Computed properties of YCuGa2Al4 (P4/mmm)

YCuGa2Al4 was derived from YPdGa2Al4 (P4/mmm; itself a constructed crystal) by replacing Pd by Cu.

Method
The geometry is from PBEsol (our DFT code, 420 eV cutoff) under symmetry constraints. Values from the machine-learned potential MACE-MPA-0 and r2SCAN (our DFT code) follow a separate relaxation.

Computing times, on virtual CPUs of a shared AMD EPYC server
Method | k-points | One run
PBEsol (our DFT code) | 9×9×5 | 24 s on 1 CPU
r2SCAN (our DFT code) | 9×9×5 | 44 s on 1 CPU
SCAN+rVV10 (VASP) | 9×9×5 | not given
HSE06 (our DFT code) | 7×7×4 | 42 s on 4 CPUs
HISS (our DFT code) | 7×7×4 | 43 s on 4 CPUs
MACE-MPA-0 | n/a | under 1 s on 1 CPU
One run is the wall time to compute the 8-atom cell from scratch, at fixed geometry with those k-points, plus any analysis of its bands, orbitals and charges, which differs between methods.

PBEsol: This metal's shear constants change too much with the k-mesh or smearing to give. The resistivity is only the part that phonons cause in a perfect, ordered crystal, by the Boltzmann equation with harmonic phonons and no thermal expansion. In tests, half of 74 compounds measured 1.1 to 2 times r2SCAN's value, or 1.2 to 2.1 times PBEsol's, in part from their defects. A quarter measured more, carbides often several times as much, and a few about a third less than was computed. The mean over directions is the inverse of the mean conductivity, and is near a polycrystal's value.

Structure
The crystal is tetragonal (P4/mmm). Its primitive cell in extended XYZ format, in Å:
8
Lattice="4.1736 0 0 0 4.1736 0 0 0 8.028" pbc="T T T"
Al 0 2.087 2.661
Al 0 2.087 5.367
Al 2.087 0 2.661
Al 2.087 0 5.367
Ga 2.087 2.087 1.188
Ga 2.087 2.087 6.84
Y 0 0 0
Cu 0 0 4.014

Stability
At 0 K, PBEsol finds no imaginary vibration in a supercell of 144 atoms.

Properties
Property | PBEsol | MACE-MPA-0 | r2SCAN
Formation energy (eV/atom) | −0.334 | −0.350 | −0.371
Volume per atom (Å³) | 17.48 | 17.82 | 17.66
Resistivity from phonons at 300 K (mean over directions), in μΩ cm | 30.2 | n/a | 34.4
Bulk modulus (GPa) | 90 | 91 | n/a

It has no band gap in PBEsol. It has none in HSE06 or HISS either.